Relaxed structures: amorphous As17S55Te28

A learned potential made each cell by melting and quenching, and DFT then relaxed it at 0 K.

A cell of the glass, with its volume free (As16S53Te27), relaxed in r2SCAN+rVV10:
96
Lattice="14.0474 0 0 0 14.0474 0 0 0 14.0474" pbc="T T T"
Te 7.064 1.047 0.243
Te 2.595 7.602 0.362
As 6.627 4.666 0.567
S 8.266 3.137 0.773
S 0.214 1.902 0.874
S 11.066 1.727 1.23
Te 8.55 6.315 1.31
S 12.78 0.603 1.358
S 10.66 8.568 1.382
Te 13.973 10.338 1.391
Te 6.346 9.59 1.835
S 4.067 12.799 1.835
S 1.963 9.155 2.045
As 13.525 5.074 2.192
Te 3.289 3.953 2.367
As 12.59 8.337 2.378
Te 9.349 13.743 2.498
S 0.452 2.982 2.614
S 5.602 4.837 2.618
S 2.712 13.889 2.891
S 11.458 4.951 3.056
Te 8.17 10.117 3.811
Te 10.006 1.965 3.896
Te 13.358 12.381 4.017
Te 3.684 1.777 4.066
S 0.406 5.869 4.101
Te 7.121 2.98 4.423
S 3.709 7.244 4.55
Te 7.696 12.735 4.542
S 12.035 8.989 4.559
S 3.994 9.271 4.754
Te 7.988 5.577 5.083
Te 12.314 5.801 5.317
Te 14.026 10.085 5.366
Te 4.495 12.848 5.59
S 8.516 1.621 5.891
S 0.467 2.868 5.996
Te 11.699 13.382 6.073
S 12.656 3.539 6.383
S 3.569 4.529 6.467
S 9.766 4.925 6.461
S 2.197 12.529 6.624
As 3.272 6.735 6.737
Te 10.19 10.711 6.827
S 0.234 6.753 6.986
As 4.727 9.518 6.962
S 8.842 8.618 7.066
S 5.377 7.466 7.393
S 5.711 13.441 7.577
As 1.799 3.771 7.703
S 2.614 9.516 7.94
S 3.076 1.93 8.008
As 6.941 11.506 7.961
S 13.136 13.354 8.021
S 6.56 3.179 8.291
S 9.047 12.305 8.313
S 2.534 11.528 8.352
As 12.596 1.468 8.564
S 12.466 8.882 8.835
Te 9.716 7.346 8.957
As 0.085 7.305 9.107
As 8.362 3.994 9.269
S 7.668 6.207 9.449
As 1.86 0.572 9.461
S 10.739 1.264 9.91
S 13.045 5.466 10.006
S 0.124 1.885 10.125
S 6.34 11.031 10.098
S 3.381 6.601 10.424
S 6.781 0.263 10.522
S 9.419 9.08 10.512
Te 5.628 2.391 10.676
As 5.026 12.846 10.675
As 11.357 12.194 10.793
Te 2.753 4.362 11.079
Te 12.061 9.438 11.206
S 2.948 0.99 11.342
S 7.589 3.568 11.42
S 0.479 9.915 11.491
As 0.747 12.157 11.618
Te 5.262 7.272 11.82
S 9.563 12.343 12.027
S 10.567 4.275 12.107
As 13.65 6.133 12.053
Te 11.071 1.86 12.234
S 12.756 12.76 12.485
S 1.142 4.595 12.834
S 5.235 12.405 12.912
S 4.155 8.981 13.061
S 8.496 7.354 13.217
S 5.227 2.18 13.325
S 11.859 5.296 13.265
Te 7.784 9.741 13.48
S 1.832 11.993 13.594
As 3.471 13.598 13.753
Te 10.344 10.792 14.033

A cell of the glass, with its volume free (As18S57Te29), relaxed in r2SCAN+rVV10:
104
Lattice="14.426 0 0 0 14.426 0 0 0 14.426" pbc="T T T"
S 1.57 2.048 0.035
Te 0.873 5.918 0.187
S 4.192 5.213 0.321
S 13.97 2.322 0.351
S 6.224 5.248 0.445
As 6.358 10.729 0.748
S 5.798 8.522 0.953
S 11.901 7.342 1.227
Te 6.759 3.038 1.279
S 2.393 0.911 1.489
Te 10.03 3.878 1.618
S 4.434 11.651 1.568
S 12.104 14.088 2.019
S 8.576 6.961 2.076
Te 12.435 5.131 2.222
As 10.34 8.313 2.541
S 7.753 11.004 2.505
Te 8.683 0.158 2.687
S 0.787 6.848 2.691
S 0.784 12.525 2.752
As 14.035 0.075 3.199
Te 5.039 8.16 3.177
As 3.103 2.258 3.271
S 1.271 3.575 3.301
S 12.386 10.525 3.467
As 2.251 5.587 3.759
Te 6.215 14.303 3.758
S 12.533 2.804 3.858
Te 6.565 3.532 3.997
As 6.218 11.509 4.082
Te 7.357 7.097 4.24
S 10.846 7.552 4.635
S 3.16 10.892 4.729
Te 10.623 11.552 4.652
S 2.631 0.77 4.87
Te 9.098 3.877 4.936
Te 10.074 1.173 4.955
Te 13.942 9.736 5.218
Te 0.898 12.228 5.156
S 13.235 13.795 5.182
Te 13.401 5.993 5.571
Te 9.197 9.264 5.58
S 12.608 3.657 5.71
S 1.402 5.866 5.897
S 7.337 11.191 5.972
S 5.513 7.543 6.298
Te 1.85 2.743 6.524
S 9.038 14.22 6.637
As 3.89 10.441 6.749
S 6.364 2.16 6.882
As 6.73 14.352 6.875
As 4.962 5.697 7.376
S 4.041 12.624 7.408
Te 1.489 9.573 7.874
S 11.384 10.088 8.041
S 7.131 5.254 8.098
S 2.569 1.099 8.18
Te 0.548 12.099 8.343
S 9.509 3.09 8.633
S 10.844 6.628 8.611
S 1.615 4.189 8.693
Te 13.094 5.734 8.718
As 7.191 3.095 8.817
S 3.836 6.759 9.132
S 7.043 13.801 9.121
As 5.257 12.441 9.348
S 8.571 8.817 9.404
S 9.982 1.293 9.525
Te 12.243 11.843 9.457
As 10.809 8.643 9.707
Te 4.898 8.833 9.687
As 2.386 2.515 9.921
S 4.032 13.906 10.58
As 7.873 7.269 10.936
S 9.886 11.854 10.898
S 0.107 14.283 11.014
S 0.363 1.854 11.088
S 14.395 8.616 11.058
As 2.727 12.134 11.151
S 10.92 1.552 11.314
S 5.441 4.985 11.403
S 5.814 1.963 11.557
Te 12.882 5.195 11.659
S 6.108 8.45 11.719
S 0.026 10.478 11.853
S 6.943 3.622 11.962
S 0.785 5.055 12.043
Te 7.856 13.233 12.435
S 1.252 13.339 12.469
As 3.689 4.354 12.646
Te 12.69 7.819 12.628
S 4.14 11.29 12.734
S 9.223 7.591 12.777
As 10.644 11.056 12.814
Te 9.244 1.865 13.08
S 4.452 2.2 13.058
S 9.027 9.471 13.517
S 9.852 4.186 13.633
Te 2.424 8.144 13.991
S 9.456 12.47 14.136
Te 12.855 0.243 14.23
As 4.199 13.015 14.2
S 6.32 13.96 14.218
Te 0.605 10.089 14.274

A cell of the glass, with its volume free (As16S53Te27), relaxed in r2SCAN+rVV10:
96
Lattice="14.0217 0 0 0 14.0217 0 0 0 14.0217" pbc="T T T"
S 11.494 3.507 0.186
Te 6.847 0.678 0.315
S 7.618 7.524 0.256
S 9.307 0.552 0.491
As 9.575 6.404 0.595
Te 6.445 11.641 0.685
As 1.681 8.308 0.774
S 14.019 11.426 0.817
S 6.414 4.204 0.954
Te 13.291 5.103 1.074
S 13.757 9.435 1.337
As 2.74 3.937 1.449
S 3.611 1.823 1.472
S 10.388 11.183 1.546
S 0.611 3.229 1.85
S 5.037 8.344 2.017
Te 3.767 12.152 1.978
S 1.322 6.668 2.198
S 10.237 7.61 2.303
Te 12.19 0.455 2.395
Te 7.598 8.475 2.494
Te 8.184 4.341 2.717
S 9.213 12.079 2.88
As 4.832 2.356 3.332
S 3.611 4.252 3.53
S 4.166 9.206 3.596
Te 1.315 11.795 3.691
Te 0.382 0.414 3.949
S 8.678 0.94 3.991
Te 11.477 5.399 4.056
Te 6.855 6.121 4.248
As 10.467 13.601 4.199
Te 5.13 12.938 4.36
Te 12.57 8.617 4.473
S 3.851 0.879 4.854
S 4.127 7.621 5.135
S 12.35 10.914 5.085
S 0.785 4.734 5.248
As 1.192 8.194 5.205
S 7.089 10.005 5.239
S 12.951 3.902 5.421
Te 9.792 10.439 5.352
As 8.773 2.357 5.803
S 5.901 4.175 5.856
S 10.205 6.235 5.974
Te 2.764 11.267 6.018
S 0.935 6.327 6.548
S 10.468 1.24 6.81
As 6.93 8.452 6.82
As 11.72 7.635 6.888
S 4.61 8.455 6.915
S 7.02 1.62 7.016
S 1.185 9.587 6.977
Te 7.218 13.216 7.153
S 0.567 1.11 7.511
S 3.624 2.784 7.522
As 4.516 4.867 7.469
S 10.31 9.29 7.477
S 12.382 12.788 7.625
Te 11.06 2.743 8.595
S 7.948 5.795 8.565
S 7.082 9.865 8.603
Te 1.487 3.055 8.652
Te 5.001 13.156 8.681
As 12.931 10.984 8.894
As 13.504 0.001 9.169
S 12.54 6.491 9.541
Te 6.109 4.505 9.623
S 0.749 12.144 9.613
S 9.224 2.45 10.11
S 8.711 6.912 10.079
S 2.263 5.699 10.189
Te 8.986 0.026 10.495
As 7.152 8.569 10.487
S 11.442 11.474 10.61
S 11.646 5.168 10.655
As 3.592 7.428 10.804
As 10.609 9.38 10.78
Te 2.296 1.118 11.059
Te 6.352 0.035 11.177
Te 13.502 3.544 11.293
S 1.733 8.691 11.49
S 8.553 9.901 11.636
Te 4.208 2.926 11.795
As 2.465 4.896 12.354
Te 2.922 11.448 12.536
S 5.636 10.937 12.651
S 4.116 6.443 12.762
S 0.776 7.47 12.791
S 11.626 9.061 12.8
S 12.349 2.185 12.922
S 0.337 11.643 12.863
S 11.161 7.099 13.023
S 3.378 13.761 12.957
S 7.314 3.142 13.549
Te 10.137 12.644 13.452

A cell of the glass, with its volume free (As18S57Te29), relaxed in r2SCAN+rVV10:
104
Lattice="14.4035 0 0 0 14.4035 0 0 0 14.4035" pbc="T T T"
Te 4.292 1.609 0.049
Te 11.856 5.645 0.13
S 3.735 5.102 0.202
S 5.575 8.622 0.458
As 5.072 10.795 0.696
S 9.571 6.387 0.795
S 2.294 6.276 0.976
S 6.151 13.613 1.039
Te 12.905 2.045 1.114
S 7.231 3.779 1.194
S 7.059 11.8 1.282
As 8.959 0.909 1.839
S 12.097 4.109 2.082
Te 11.248 9.571 2.096
S 0.388 13.91 2.14
S 0.205 8.177 2.319
S 4.659 1.724 2.521
S 8.627 3.087 2.486
Te 8.64 9.124 2.733
S 11.022 13.042 2.809
S 2.103 11.266 2.999
As 14.331 11.879 3.031
As 4.956 13.926 2.985
Te 1.493 2.998 3.133
S 10.454 0.499 3.478
Te 12.629 7.612 3.61
S 5.538 9.491 3.657
Te 1.799 9.067 3.936
As 14.005 0.41 4.119
Te 13.944 4.675 4.191
S 3.863 6.261 4.21
As 5.919 7.363 4.235
S 6.875 13.984 4.258
S 8.64 10.831 4.502
As 10.8 11.495 4.567
S 1.533 1.373 4.902
Te 4.807 4.258 5.067
S 8.937 5.389 5.064
S 14.078 12.758 5.124
S 8.417 1.989 5.705
S 10.458 6.604 5.655
As 6.398 1.015 5.933
As 5.68 10.202 5.987
S 1.108 5.396 6.071
Te 3.306 12.777 6.317
S 10.284 12.884 6.29
S 3.426 10.39 6.398
S 5.949 7.998 6.465
As 9.274 8.361 6.82
As 8.453 3.977 6.876
Te 0.515 8.203 6.946
S 11.319 9.364 6.926
S 12.81 1.231 7.276
S 10.61 3.648 7.522
S 4.315 4.661 7.462
As 14.058 4.787 7.665
S 6.939 14.066 7.762
As 10.673 11.322 7.947
S 3.578 1.279 7.986
Te 14.325 10.806 7.975
S 14.092 0.219 8.445
As 5.213 2.785 8.36
S 8.636 10.551 8.422
Te 10.359 1.44 8.589
S 1.108 3.395 8.591
S 9.297 6.808 8.576
Te 4.759 13.44 8.656
Te 3.642 7.458 8.88
S 0.01 6.863 8.951
Te 5.772 10.516 9.069
Te 7.166 6.853 9.693
As 14.147 2.069 9.844
S 3.622 9.731 9.898
S 1.916 6.525 10.11
Te 8.79 3.171 10.336
S 4.648 3.447 10.487
S 1.935 12.48 10.599
Te 11.859 8.712 10.701
Te 0.185 10.594 10.696
Te 11.887 12.755 10.897
S 9.885 14.114 10.963
Te 11.454 5.977 11.242
Te 9.14 10.395 11.203
S 5.127 1.644 11.272
S 1.474 1.914 11.31
S 13.637 4.912 11.501
Te 7.888 12.815 11.764
S 7.634 7.419 12.041
Te 7.421 1.91 12.275
S 2.101 13.313 12.429
S 0.755 0.487 12.596
As 4.421 8.931 12.827
S 5.147 11.104 12.81
S 6.781 5.908 13.118
S 14.326 4.832 13.403
Te 1.239 7.34 13.412
As 11.766 9.011 13.425
S 9.879 10.172 13.616
S 2.401 9.522 13.652
S 13.422 10.632 13.748
Te 12.245 12.747 13.673
As 8.601 4.774 13.984
Te 10.656 1.352 14.131
S 2.67 3.29 14.253

A cell of the glass, with its volume free (As16S53Te27), relaxed in r2SCAN+rVV10:
96
Lattice="14.0382 0 0 0 14.0382 0 0 0 14.0382" pbc="T T T"
S 0.042 3.116 0.069
S 5.973 0.196 0.211
As 8.1 6.304 0.339
S 9.205 0.693 0.48
Te 12.4 4.699 0.973
S 6.009 6.784 1.021
S 6.567 3.514 1.322
S 8.446 4.224 1.35
S 4.627 13.223 1.295
S 3.193 8.298 1.371
S 0.002 7.788 1.497
S 10.001 8.951 1.485
S 1.673 11.632 1.579
As 1.892 6.457 1.699
S 10.859 10.725 1.965
Te 5.638 10.825 2.161
S 13.704 0.467 2.295
S 2.412 2.709 2.486
S 10.897 7.51 2.601
As 2.385 9.903 2.837
S 0.245 9.045 3.046
Te 9.905 1.009 3.178
Te 5.819 8.017 3.218
S 7.45 1.035 3.299
As 0.311 2.405 3.47
S 3.779 1.78 3.639
S 2.449 6.567 3.884
S 13.199 13.276 3.852
S 12.935 5.774 3.983
S 8.029 8.518 4.041
As 9.252 6.639 4.203
S 6.08 4.572 4.498
Te 9.589 11.927 4.561
S 6.939 13.705 4.698
Te 11.704 10.24 4.92
S 0.893 13.405 4.93
Te 1.118 5.023 5.241
S 11.858 4.581 5.266
S 0.77 1.375 5.429
As 4.686 2.935 5.401
Te 4.814 10.287 5.5
S 10.006 1.515 5.603
S 7.736 4.157 5.622
S 0.892 9.375 6.141
S 9.745 7.231 6.349
S 3.284 4.308 6.411
As 10.441 13.545 6.553
As 11.813 6.383 6.675
As 7.146 0.691 6.794
S 6.704 10.063 6.993
S 3.769 13.948 7.042
Te 3.009 8.672 7.232
S 5.596 13.241 7.591
As 6.793 4.135 7.712
Te 11.618 10.523 7.676
S 8.646 13.43 7.915
S 6.142 6.248 8.021
As 0.224 10.193 8.134
S 12.544 1.177 8.203
As 13.83 2.932 8.849
S 11.447 5.426 8.788
S 1.963 2.236 8.948
S 8.599 3.821 9.079
S 13.515 8.247 9.066
Te 5.784 9.128 9.051
Te 2.348 13.841 9.149
Te 1.4 6.796 9.282
S 9.547 5.609 9.443
Te 4.439 5.176 9.667
Te 11.995 13.568 9.928
Te 3.86 10.962 9.967
S 8.399 11.062 10.701
S 10.766 8.683 10.788
S 13.289 2.797 11.037
Te 4.865 13.298 11.087
Te 10.189 1.592 11.224
S 8.016 0.942 11.321
Te 2.945 3.202 11.678
Te 4.735 7.092 11.679
Te 2.036 7.72 11.845
Te 0.423 13.887 11.911
S 0.467 11.499 12.042
As 0.519 4.281 12.238
As 9.618 10.012 12.226
Te 12.143 7.629 12.44
S 7.3 5.302 12.488
S 10.984 11.852 12.511
Te 7.227 12.461 12.611
Te 10.852 5.149 12.796
As 6.077 3.44 13.135
S 10.865 1.307 13.613
Te 6.014 10.023 13.554
S 2.134 0.221 13.714
S 3.986 4.095 13.724
As 3.035 12.236 13.852
Te 12.82 11.225 13.963

A cell of the glass, with its volume free (As18S57Te29), relaxed in r2SCAN+rVV10:
104
Lattice="14.4483 0 0 0 14.4483 0 0 0 14.4483" pbc="T T T"
S 7.311 12.197 0.021
S 13.168 8.856 0.147
As 1.979 10.134 0.234
S 11.304 12.249 0.274
S 9.721 1.764 0.392
Te 0.733 3.299 0.427
As 9.432 4.021 0.384
Te 5.69 8.802 0.716
Te 12.651 14.248 0.712
S 0.986 12.003 1.024
S 3.472 1.469 1.227
S 13.128 2.636 1.188
S 9.621 9.522 1.165
As 4.589 13.98 1.284
As 8.052 13.386 1.77
Te 9.894 7.255 1.887
S 6.489 0.557 2.018
S 2.415 6.509 2.205
Te 6.386 6.566 2.348
S 8.529 3.948 2.466
S 7.314 11.815 3.248
As 0.812 11.949 3.3
S 3.626 13.309 3.282
As 0.548 6.987 3.372
S 13.298 10.812 3.375
As 10.382 3.226 3.644
S 14.05 4.918 3.597
As 4.524 11.208 3.658
S 2.224 10.18 3.786
S 5.325 3.305 4.134
Te 4.125 7.11 4.051
Te 8.319 7.61 4.133
S 10.317 11.279 4.142
S 12.647 13.962 4.271
Te 1.398 3.574 4.449
As 8.765 12.784 4.729
S 9.224 1.667 4.825
S 6.77 4.223 5.23
As 12.375 11.842 5.198
S 4.175 2.209 5.425
S 10.31 4.624 5.435
S 1.492 7.087 5.452
Te 11.12 8.516 5.541
S 13.471 0.683 5.707
S 5.038 11.205 5.777
As 1.181 14.278 5.755
Te 5.051 14.411 5.779
Te 1.004 9.41 6.037
S 5.818 7.92 6.094
S 0.507 12.263 6.493
As 9.34 2.908 6.727
S 1.348 4.068 6.83
Te 5.496 5.691 6.809
Te 12.471 6.491 6.803
Te 7.623 12.013 6.993
S 9.547 9.062 7.302
S 11.258 1.975 7.548
S 9.943 12.85 7.631
Te 6.942 0.677 7.733
S 1.762 0.947 7.744
S 0.438 2.514 7.82
S 13.899 8.157 8.093
As 3.63 9.341 8.093
S 7.553 6.326 8.316
S 6.02 2.929 8.406
S 12.725 9.779 8.593
S 3.169 7.172 8.675
Te 1.744 12.507 9.118
As 10.741 8.644 9.199
S 10.128 4.632 9.307
S 1.879 10.103 9.475
S 5.423 9.379 9.554
S 12.243 13.508 9.586
As 10.908 2.426 9.698
As 9.958 13.288 9.815
S 8.243 5.259 9.867
S 9.121 1.124 10.145
S 9.597 10.129 10.325
S 4.747 13.885 10.262
S 5.905 2.864 10.429
As 4.745 7.362 10.391
S 3.961 2.435 10.935
Te 6.566 12.4 10.877
Te 2.988 4.609 11.22
S 3.006 13.263 11.161
Te 14.132 1.377 11.464
S 12.91 13.459 11.511
As 3.382 10.297 11.832
S 3.34 7.995 12.065
Te 14.051 4.292 12.166
S 1.238 10.548 12.569
Te 10.722 6.96 12.775
Te 7.876 13.872 12.754
Te 7.003 8.152 12.893
S 11.86 4.207 12.954
S 13.073 7.657 12.982
Te 11.427 1.218 13.128
Te 9.544 9.599 13.104
Te 12.529 10.862 13.23
Te 1.758 1.063 13.513
S 7.687 4.405 13.518
Te 3.935 5.029 13.909
S 4.024 10.962 14.046
Te 5.709 3.061 14.319
